Relaxed point defects in HfSiO4 (I41/amd)

Each is one defect in a periodic cell, named by the atoms that it adds and removes. Nearby atoms may have rearranged, and its site needn't be the most stable one. Unless it was free, the lattice is the bulk crystal's, which may come from another functional.

One interstitial Cu atom (CuHf16O64Si16, charge +1), loosely relaxed in r2SCAN:
97
Lattice="6.582 -6.582 5.9715 6.582 6.582 5.9715 -6.582 -6.582 5.9715" pbc="T T T"
Cu 1.574 0.067 2.221
O -1.206 -1.659 2.634
O 1.231 -1.792 2.695
Si -0.03 -1.684 3.75
Hf 3.345 1.69 3.767
O 3.342 -2.871 4.15
O 3.304 -0.429 4.125
O -0.035 -2.874 4.837
O 0.009 -0.422 4.775
Hf 0.004 -4.942 5.223
Si 3.298 -1.64 5.22
O -2.064 -4.904 5.609
O 2.072 -4.937 5.634
O 4.502 -4.944 5.632
O 2.076 1.64 5.617
O 4.503 1.653 5.639
O -4.516 -4.947 5.673
O 2.07 -1.649 6.286
O 4.508 -1.622 6.304
Si -3.254 -4.905 6.697
Si 3.285 -4.936 6.716
Hf 0 -1.649 6.725
Hf 6.581 -1.612 6.708
Si 3.278 1.643 6.718
Hf 6.534 4.878 6.677
O -0.013 -6.154 7.132
O -0.001 -3.719 7.139
O 6.519 -3.667 7.097
O 6.584 0.437 7.125
O 6.568 2.854 7.115
O 6.464 -6.102 7.154
O -3.144 -6.165 7.754
O 3.289 -6.151 7.797
O -3.277 -3.728 7.812
O 3.285 -3.717 7.791
O 3.28 0.429 7.797
O 3.28 2.863 7.791
Hf -3.178 -8.342 8.21
Hf 3.289 -8.224 8.215
Si -0.002 -4.936 8.208
Si 6.46 -4.814 8.209
Hf 3.29 -1.647 8.209
Si 6.581 1.646 8.209
O -1.175 -8.243 8.615
O 1.237 -8.216 8.618
O -1.221 -1.636 8.627
O 1.215 -1.637 8.621
O 5.36 -1.64 8.628
O 7.795 -1.644 8.621
O -1.209 -4.925 9.303
O 1.207 -4.94 9.292
O 5.313 -4.874 9.322
O 7.748 -4.826 9.263
O 5.363 1.644 9.278
O 7.798 1.658 9.286
Si 0.034 -8.224 9.702
Hf 3.257 -4.936 9.712
Si 0 -1.634 9.698
Si 6.58 -1.641 9.702
Hf 3.293 1.644 9.694
Hf 9.869 1.629 9.711
O 3.292 -9.447 10.113
O 3.298 -7.012 10.117
O 3.267 -2.864 10.115
O 9.875 -2.854 10.119
O 3.293 -0.426 10.132
O 9.868 -0.429 10.116
O 0.017 -9.44 10.77
O 0.005 -7.004 10.774
O -0.01 -2.859 10.777
O 6.588 -2.858 10.785
O 0.004 -0.433 10.801
O 6.581 -0.427 10.784
Hf -0.014 -11.499 11.171
Si 3.294 -8.231 11.194
Hf 0.005 -4.942 11.196
Hf 6.56 -4.924 11.219
Si 3.285 -1.654 11.198
Si 9.863 -1.638 11.195
O 4.502 -4.955 11.62
O 2.067 -4.942 11.616
O 2.074 -8.235 12.271
O 4.51 -8.228 12.276
O 2.072 -1.66 12.292
O 4.515 -1.695 12.27
O 11.079 -1.651 12.27
O 8.655 -1.641 12.274
Si 3.286 -4.971 12.689
Hf 6.597 -1.644 12.677
O 6.586 -6.152 13.094
O 6.59 -3.723 13.102
O 3.277 -6.175 13.772
O 3.305 -3.762 13.775
Hf 3.286 -8.225 14.173
Si 6.586 -4.942 14.181
O 5.367 -4.946 15.26
O 7.796 -4.941 15.268

One interstitial Cu atom (CuHf16O64Si16, charge +3), loosely relaxed in r2SCAN:
97
Lattice="6.582 -6.582 5.9715 6.582 6.582 5.9715 -6.582 -6.582 5.9715" pbc="T T T"
Cu 1.657 0.221 1.538
O -1.212 -1.699 2.645
O 1.233 -1.611 2.648
Si -0.004 -1.643 3.741
Hf 3.383 1.689 3.789
O 3.299 -0.435 4.107
O 3.326 -2.877 4.172
O 0.03 -2.859 4.81
O -0.008 -0.401 4.791
Hf 0.041 -4.939 5.212
Si 3.292 -1.627 5.233
O -2.034 -4.866 5.57
O 2.058 1.639 5.573
O 4.5 1.658 5.641
O 4.514 -4.971 5.662
O 2.089 -4.937 5.65
O -4.529 -4.965 5.795
O 2.07 -1.634 6.302
O 4.506 -1.615 6.308
Si 3.29 -4.933 6.744
Si -3.162 -4.798 6.677
Hf 0 -1.658 6.732
Hf 6.577 -1.623 6.721
Si 3.254 1.649 6.697
Hf 6.438 4.779 6.679
O -0.011 -6.155 7.123
O 0.004 -3.722 7.134
O 6.468 -3.71 7.089
O 6.587 0.415 7.126
O 6.61 2.824 7.126
O 6.455 -6.175 7.201
O -3.146 -6.151 7.724
O 3.315 -6.146 7.826
O -3.18 -3.704 7.837
O 3.301 -3.717 7.824
O 3.258 0.439 7.782
O 3.257 2.865 7.779
Hf 3.269 -8.219 8.231
Si 0.015 -4.942 8.202
Si 6.429 -4.823 8.221
Hf 3.28 -1.639 8.21
Si 6.593 1.61 8.216
Hf -3.163 -8.386 8.288
O -1.18 -8.241 8.635
O 1.229 -8.212 8.622
O 5.347 -1.669 8.642
O 7.787 -1.675 8.619
O -1.223 -1.634 8.64
O 1.214 -1.63 8.638
O 7.882 -5.072 8.969
O -1.207 -4.969 9.289
O 1.211 -4.942 9.3
O 5.367 1.64 9.263
O 7.802 1.627 9.301
O 5.362 -4.867 9.383
Hf 3.318 1.656 9.636
Si 0.038 -8.224 9.714
Hf 3.247 -4.93 9.737
Si 6.576 -1.668 9.708
Si -0.004 -1.63 9.712
Hf 9.858 1.608 9.734
O 3.264 -9.459 10.13
O 3.299 -7.012 10.125
O 9.842 -2.867 10.13
O 3.313 -0.388 10.135
O 9.857 -0.436 10.125
O 3.212 -2.843 10.177
O 0.02 -9.444 10.778
O 0.008 -7.014 10.789
O -0.015 -2.872 10.786
O 6.626 -2.911 10.768
O 6.565 -0.453 10.792
O -0.017 -0.433 10.827
Hf -0.056 -11.477 11.129
Si 3.293 -8.229 11.204
Hf 0.01 -4.974 11.192
Si 3.293 -1.598 11.208
Si 9.828 -1.646 11.198
Hf 6.519 -4.952 11.311
O 2.057 -4.955 11.62
O 4.484 -4.941 11.651
O 2.078 -8.247 12.289
O 4.515 -8.229 12.277
O 4.488 -1.696 12.306
O 11.047 -1.663 12.278
O 8.638 -1.632 12.29
O 2.046 -1.457 12.324
Si 3.261 -4.968 12.706
Hf 6.601 -1.642 12.684
O 6.583 -6.152 13.125
O 6.586 -3.723 13.127
O 3.275 -6.161 13.794
O 3.245 -3.747 13.783
Hf 3.291 -8.202 14.187
Si 6.588 -4.939 14.207
O 5.355 -4.926 15.27
O 7.794 -4.942 15.303

One interstitial Cu atom (CuHf16O64Si16, charge -1), loosely relaxed in r2SCAN:
97
Lattice="6.582 -6.582 5.9715 6.582 6.582 5.9715 -6.582 -6.582 5.9715" pbc="T T T"
Cu 1.426 -0.24 2.569
O -1.235 -1.63 2.663
Si 0.158 -1.732 3.609
Hf 3.333 1.664 3.744
O 3.395 -0.42 4.133
O 3.292 -2.859 4.156
O -0.067 -0.453 4.833
O 0.065 -2.829 4.873
Hf 0.026 -4.915 5.205
Si 3.331 -1.622 5.224
O -4.507 -4.898 5.644
O -2.064 -4.928 5.638
O 4.509 -4.911 5.636
O 2.047 1.635 5.628
O 4.438 1.552 5.562
O 2.087 -4.944 5.668
O 2.114 -1.592 6.297
O 4.54 -1.613 6.312
Si -3.284 -4.919 6.704
Si 3.306 -4.917 6.729
Hf 0.006 -1.625 6.656
Si 3.28 1.646 6.7
Hf 6.605 -1.485 6.751
Hf 6.549 4.839 6.75
O 6.12 2.816 6.862
O -0.007 -6.143 7.135
O 6.513 -6.028 7.109
O 0.017 -3.698 7.139
O 6.555 -3.586 7.129
O 6.704 0.582 7.173
O -3.316 -6.162 7.774
O 3.305 -6.126 7.815
O -3.276 -3.728 7.809
O 3.301 -3.69 7.792
O 3.325 0.459 7.814
O 3.284 2.882 7.756
Hf -3.251 -8.371 8.209
Hf 3.328 -8.206 8.219
Si 0.012 -4.919 8.198
Si 6.491 -4.79 8.184
Hf 3.297 -1.62 8.205
Si 6.689 1.981 8.224
O 7.428 3.626 8.469
O -1.199 -8.214 8.619
O 1.23 -8.188 8.62
O -1.205 -1.616 8.617
O 1.238 -1.581 8.598
O 5.377 -1.568 8.634
O 7.817 -1.62 8.654
O 7.765 -4.881 9.247
O -1.216 -4.921 9.267
O 1.225 -4.932 9.275
O 5.329 -4.857 9.298
O 5.422 1.798 9.306
O 7.832 1.448 9.362
Si 0.019 -8.206 9.704
Hf 3.266 -4.918 9.712
Si 0.025 -1.596 9.684
Si 6.588 -1.62 9.721
Hf 9.859 1.614 9.727
Hf 3.348 1.675 9.688
O 3.281 -9.428 10.105
O 3.275 -6.988 10.139
O 9.889 -2.865 10.136
O 3.291 -2.837 10.1
O 3.289 -0.404 10.15
O 9.902 -0.438 10.111
O 0.043 -2.847 10.707
O 0.015 -9.424 10.762
O 0.005 -6.988 10.79
O 6.584 -2.865 10.771
O 0.031 -0.402 10.786
O 6.546 -0.437 10.828
Hf 0.008 -11.48 11.181
Si 3.293 -8.221 11.196
Hf 6.551 -4.977 11.207
Hf -0.04 -4.916 11.193
Si 3.28 -1.644 11.205
Si 9.873 -1.635 11.201
O 2.066 -4.878 11.623
O 4.494 -4.95 11.601
O 4.496 -8.259 12.283
O 2.074 -8.221 12.278
O 2.073 -1.723 12.3
O 4.499 -1.68 12.284
O 8.65 -1.63 12.264
O 11.077 -1.582 12.276
Si 3.292 -4.982 12.684
Hf 6.586 -1.634 12.69
O 6.579 -6.131 13.104
O 6.577 -3.707 13.103
O 3.304 -6.2 13.747
O 3.361 -3.803 13.794
Hf 3.311 -8.232 14.177
Si 6.597 -4.919 14.187
O 7.829 -4.911 15.246
O 5.386 -4.94 15.273

One interstitial Cu atom (CuHf16O64Si16, charge -3), loosely relaxed in r2SCAN:
97
Lattice="6.582 -6.582 5.9715 6.582 6.582 5.9715 -6.582 -6.582 5.9715" pbc="T T T"
O 1.231 -1.709 2.656
O -1.208 -1.634 2.665
Si 0.02 -1.675 3.74
Hf 3.287 1.697 3.688
O 3.218 -2.761 4.055
O 3.309 -0.377 4.117
O 0.021 -2.889 4.825
O 0.025 -0.468 4.819
Si 3.283 -1.612 5.195
Hf 0.106 -4.975 5.286
O 4.49 -4.478 5.375
O -2.035 -4.991 5.576
O -4.411 -4.793 5.559
O 2.236 -5.017 5.653
O 2.067 1.633 5.654
O 4.505 1.616 5.717
O 2.079 -1.674 6.297
O 4.504 -1.625 6.271
Si 3.623 -5.038 6.704
Hf -0.005 -1.692 6.734
Hf 6.585 -1.662 6.717
Si 3.266 1.618 6.747
Hf 6.502 4.989 6.736
Si -3.163 -5.078 6.816
O 5.325 -5.813 6.965
O 0.178 -6.195 7.093
O -0.116 -3.779 7.132
O 6.581 -3.697 7.145
O 6.619 0.426 7.147
O 6.584 2.881 7.152
Cu -4.933 -6.333 7.43
O 3.115 -6.196 7.834
O 3.411 -3.78 7.797
O -3.286 -3.695 7.783
O 3.262 0.383 7.805
O 3.267 2.844 7.818
O -2.025 -5.807 7.962
Si 6.467 -5.083 8.112
Hf -3.218 -8.18 8.194
Hf 3.277 -8.225 8.226
Si -0.329 -5.036 8.225
Hf 3.296 -1.694 8.193
Si 6.592 1.649 8.22
O -1.168 -8.295 8.619
O 1.241 -8.256 8.637
O 1.212 -1.675 8.63
O 5.358 -1.641 8.611
O 7.796 -1.634 8.626
O -1.213 -1.627 8.655
O 1.059 -5.017 9.275
O 5.332 -4.996 9.349
O 5.372 1.633 9.274
O 7.808 1.663 9.307
O 7.704 -4.796 9.369
Hf 3.192 -4.976 9.641
O -1.196 -4.474 9.554
Si 0.031 -8.217 9.709
Si 6.572 -1.654 9.691
Si 0.008 -1.613 9.731
Hf 9.892 1.715 9.7
Hf 3.306 1.646 9.756
O 3.348 -9.416 10.101
O 3.276 -7.013 10.144
O 3.268 -2.887 10.104
O 9.802 -2.828 10.105
O 3.268 -0.465 10.109
O 9.921 -0.406 10.135
O 0.069 -9.41 10.794
O -0.05 -6.987 10.763
O 6.523 -2.835 10.797
O -0.021 -0.377 10.807
O 6.596 -0.431 10.755
O 0.074 -2.759 10.874
Hf 6.566 -4.938 11.142
Hf 0.006 -11.468 11.239
Si 3.3 -8.235 11.208
Hf -0.017 -4.867 11.198
Si 3.27 -1.672 11.187
Si 9.839 -1.635 11.19
O 2.065 -4.918 11.591
O 4.501 -4.948 11.623
O 2.076 -8.217 12.273
O 4.515 -8.224 12.287
O 2.057 -1.699 12.272
O 8.629 -1.675 12.262
O 11.038 -1.714 12.28
O 4.496 -1.634 12.264
Si 3.282 -4.933 12.678
Hf 6.594 -1.644 12.674
O 6.612 -6.198 13.094
O 6.607 -3.737 13.08
O 3.286 -3.701 13.745
O 3.254 -6.155 13.752
Hf 3.289 -8.242 14.179
Si 6.606 -4.963 14.152
O 5.366 -4.964 15.179
O 7.805 -4.949 15.244

One interstitial Cu atom (CuHf16O64Si16, charge -2, atomic moments summing to 0.7 μB), loosely relaxed in r2SCAN:
97
Lattice="6.582 -6.582 5.9715 6.582 6.582 5.9715 -6.582 -6.582 5.9715" pbc="T T T"
O -1.26 -1.64 2.69
Cu 1.497 -0.203 2.751
Si 0.172 -1.72 3.602
Hf 3.307 1.605 3.732
O 3.294 -2.883 4.166
O 3.668 -0.477 4.163
O -0.112 -0.445 4.846
O 0.07 -2.822 4.877
Hf 0.018 -4.907 5.199
Si 3.378 -1.642 5.23
O -4.511 -4.903 5.64
O -2.068 -4.92 5.625
O 4.487 -4.9 5.622
O 2.032 1.597 5.629
O 4.431 1.566 5.569
O 2.073 -4.95 5.667
O 2.129 -1.565 6.272
O 4.549 -1.672 6.364
Si -3.284 -4.922 6.698
Si 3.295 -4.918 6.726
Hf 0.009 -1.622 6.653
Si 3.27 1.642 6.695
Hf 6.611 -1.486 6.759
Hf 6.556 4.885 6.799
O 6.123 2.826 6.855
O -0.008 -6.142 7.125
O 6.454 -6.003 7.067
O 0.017 -3.701 7.136
O 6.537 -3.58 7.118
O 6.685 0.583 7.176
O -3.284 -6.169 7.752
O 3.302 -6.125 7.811
O -3.278 -3.73 7.797
O 3.281 -3.693 7.793
O 3.327 0.456 7.813
O 3.267 2.877 7.753
Hf -3.23 -8.352 8.237
Hf 3.334 -8.206 8.211
Si 0.009 -4.924 8.197
Si 6.465 -4.797 8.165
Hf 3.298 -1.622 8.209
Si 6.68 1.992 8.213
O 7.416 3.643 8.47
O -1.161 -8.24 8.591
O 1.245 -8.183 8.623
O -1.205 -1.62 8.615
O 1.239 -1.577 8.58
O 7.813 -1.615 8.649
O 5.371 -1.564 8.651
O 7.723 -4.832 9.23
O -1.206 -4.934 9.267
O 1.232 -4.948 9.262
O 5.305 -4.859 9.291
O 5.415 1.805 9.297
O 7.825 1.46 9.353
Si 0.031 -8.201 9.704
Hf 3.254 -4.916 9.718
Si 0.031 -1.604 9.679
Si 6.59 -1.617 9.721
Hf 9.85 1.608 9.718
Hf 3.34 1.677 9.685
O 3.273 -9.431 10.109
O 3.271 -6.987 10.145
O 9.868 -2.865 10.127
O 3.276 -2.833 10.108
O 3.283 -0.4 10.149
O 9.898 -0.439 10.112
O 0.076 -2.864 10.676
O 0.011 -9.421 10.76
O 0.024 -6.99 10.799
O 6.579 -2.859 10.772
O 0.032 -0.396 10.763
O 6.555 -0.429 10.822
Hf -0.005 -11.483 11.18
Si 3.293 -8.224 11.198
Hf 6.543 -4.974 11.199
Hf -0.059 -4.9 11.184
Si 3.273 -1.636 11.215
Si 9.87 -1.645 11.196
O 2.058 -4.885 11.624
O 4.487 -4.94 11.605
O 4.496 -8.265 12.286
O 2.077 -8.228 12.281
O 2.078 -1.688 12.319
O 4.51 -1.674 12.269
O 8.643 -1.634 12.257
O 11.066 -1.578 12.279
Si 3.282 -4.98 12.687
Hf 6.589 -1.636 12.683
O 6.567 -6.134 13.105
O 6.582 -3.712 13.093
O 3.3 -6.205 13.744
O 3.348 -3.802 13.796
Hf 3.313 -8.251 14.188
Si 6.593 -4.919 14.182
O 7.826 -4.908 15.238
O 5.38 -4.933 15.264

One interstitial Cu atom (CuHf16O64Si16, atomic moments summing to 0.7 μB), loosely relaxed in r2SCAN:
97
Lattice="6.582 -6.582 5.9715 6.582 6.582 5.9715 -6.582 -6.582 5.9715" pbc="T T T"
Cu 1.411 -0.047 2.327
O -1.192 -1.693 2.643
O 1.337 -2.11 2.805
Si 0.04 -1.67 3.721
Hf 3.329 1.69 3.763
O 3.292 -0.427 4.13
O 3.427 -2.874 4.16
O 0.026 -0.434 4.812
O -0.08 -2.852 4.862
Hf -0.011 -4.913 5.221
Si 3.319 -1.644 5.218
O -2.086 -4.933 5.631
O 2.049 -4.927 5.639
O 4.457 -4.903 5.593
O 2.077 1.645 5.623
O 4.501 1.646 5.635
O -4.536 -4.939 5.663
O 2.086 -1.67 6.278
O 4.519 -1.599 6.312
Si -3.293 -4.92 6.706
Si 3.274 -4.927 6.707
Hf 0.001 -1.647 6.707
Hf 6.59 -1.608 6.711
Si 3.283 1.646 6.718
Hf 6.564 4.925 6.723
O 6.286 -6.008 7.023
O -0.016 -6.148 7.131
O -0.006 -3.716 7.144
O 6.548 -3.638 7.117
O 6.585 0.44 7.136
O 6.549 2.847 7.093
O -3.261 -6.168 7.778
O 3.288 -6.143 7.79
O -3.282 -3.729 7.807
O 3.291 -3.713 7.788
O 3.282 0.433 7.798
O 3.284 2.865 7.79
Hf -3.2 -8.351 8.205
Hf 3.316 -8.224 8.21
Si -0.004 -4.935 8.21
Si 6.472 -4.842 8.187
Hf 3.294 -1.645 8.205
Si 6.578 1.662 8.208
O -1.172 -8.218 8.61
O 1.247 -8.212 8.619
O -1.213 -1.634 8.627
O 1.225 -1.631 8.608
O 5.364 -1.628 8.634
O 7.804 -1.631 8.628
O -1.219 -4.933 9.294
O 1.213 -4.943 9.285
O 5.329 -4.867 9.323
O 7.764 -4.794 9.272
O 7.792 1.649 9.291
O 5.357 1.655 9.282
Si 0.036 -8.211 9.699
Hf 3.271 -4.936 9.702
Si 0.015 -1.636 9.696
Si 6.586 -1.63 9.705
Hf 3.283 1.645 9.702
Hf 9.862 1.64 9.705
O 3.292 -9.45 10.118
O 3.313 -7.014 10.111
O 3.288 -2.865 10.106
O 9.886 -2.849 10.121
O 3.288 -0.429 10.132
O 9.874 -0.424 10.116
O 0.009 -9.425 10.77
O 0.014 -6.991 10.772
O 0.018 -2.871 10.75
O 6.59 -2.845 10.79
O 0.025 -0.429 10.783
O 6.581 -0.413 10.784
Hf -0.044 -11.494 11.169
Si 3.3 -8.23 11.193
Hf 0.008 -4.92 11.2
Hf 6.567 -4.921 11.207
Si 3.294 -1.66 11.197
Si 9.874 -1.631 11.198
O 4.507 -4.963 11.611
O 2.077 -4.945 11.609
O 2.077 -8.229 12.266
O 4.502 -8.221 12.288
O 2.095 -1.702 12.291
O 4.524 -1.678 12.267
O 8.658 -1.638 12.27
O 11.08 -1.635 12.277
Si 3.295 -4.979 12.683
Hf 6.603 -1.633 12.676
O 6.589 -6.146 13.092
O 6.584 -3.717 13.099
O 3.275 -6.181 13.766
O 3.347 -3.775 13.768
Hf 3.295 -8.225 14.177
Si 6.587 -4.937 14.176
O 5.368 -4.952 15.251
O 7.803 -4.93 15.252

One interstitial Cu atom (CuHf16O64Si16, charge +2, atomic moments summing to 0.9 μB), loosely relaxed in r2SCAN:
97
Lattice="6.582 -6.582 5.9715 6.582 6.582 5.9715 -6.582 -6.582 5.9715" pbc="T T T"
Cu 1.648 0.19 1.576
O -1.214 -1.697 2.645
O 1.232 -1.634 2.653
Si -0.006 -1.651 3.739
Hf 3.358 1.679 3.77
O 3.299 -0.437 4.112
O 3.322 -2.872 4.164
O 0.022 -2.862 4.813
O -0.011 -0.412 4.791
Hf 0.03 -4.938 5.213
Si 3.292 -1.631 5.232
O -2.035 -4.863 5.576
O 2.08 -4.939 5.65
O 4.501 -4.948 5.64
O 2.066 1.638 5.59
O 4.5 1.654 5.643
O -4.512 -4.965 5.758
O 2.071 -1.638 6.301
O 4.507 -1.619 6.307
Si 3.291 -4.933 6.734
Si -3.171 -4.831 6.69
Hf 0 -1.654 6.728
Hf 6.579 -1.627 6.722
Si 3.263 1.645 6.708
Hf 6.455 4.806 6.681
O -0.018 -6.155 7.13
O 0.002 -3.721 7.138
O 6.489 -3.702 7.103
O 6.586 0.419 7.127
O 6.597 2.832 7.124
O 6.407 -6.154 7.184
O -3.104 -6.143 7.749
O 3.313 -6.147 7.814
O -3.207 -3.701 7.827
O 3.296 -3.716 7.814
O 3.264 0.435 7.792
O 3.261 2.863 7.787
Hf 3.275 -8.222 8.23
Si 0.006 -4.94 8.209
Si 6.439 -4.837 8.225
Hf 3.284 -1.641 8.215
Si 6.589 1.619 8.214
Hf -3.167 -8.365 8.269
O -1.177 -8.252 8.634
O 1.231 -8.214 8.623
O 5.352 -1.661 8.639
O 7.79 -1.661 8.621
O -1.223 -1.635 8.637
O 1.213 -1.632 8.635
O 7.841 -5.036 9.067
O -1.203 -4.944 9.306
O 1.213 -4.944 9.296
O 5.364 1.64 9.266
O 7.8 1.634 9.297
O 5.343 -4.858 9.373
Si 0.038 -8.228 9.714
Hf 3.254 -4.927 9.732
Si 6.578 -1.661 9.708
Si -0.004 -1.633 9.71
Hf 9.862 1.617 9.728
Hf 3.308 1.652 9.665
O 3.269 -9.451 10.124
O 3.299 -7.008 10.124
O 9.844 -2.866 10.126
O 3.312 -0.402 10.138
O 9.86 -0.435 10.125
O 3.224 -2.848 10.158
O 0.021 -9.446 10.781
O 0.007 -7.014 10.786
O -0.014 -2.868 10.786
O 6.622 -2.894 10.774
O -0.016 -0.435 10.821
O 6.567 -0.446 10.791
Hf -0.045 -11.488 11.157
Si 3.293 -8.227 11.202
Hf 0.007 -4.965 11.193
Si 3.287 -1.618 11.211
Si 9.832 -1.648 11.197
Hf 6.541 -4.948 11.266
O 2.062 -4.948 11.621
O 4.495 -4.941 11.648
O 2.077 -8.239 12.284
O 4.514 -8.228 12.276
O 4.497 -1.704 12.296
O 11.049 -1.671 12.275
O 8.639 -1.632 12.287
O 2.052 -1.508 12.318
Si 3.271 -4.964 12.703
Hf 6.595 -1.645 12.684
O 6.585 -6.151 13.113
O 6.592 -3.726 13.117
O 3.279 -6.162 13.789
O 3.262 -3.747 13.785
Hf 3.289 -8.209 14.183
Si 6.589 -4.941 14.199
O 5.361 -4.931 15.267
O 7.792 -4.944 15.298
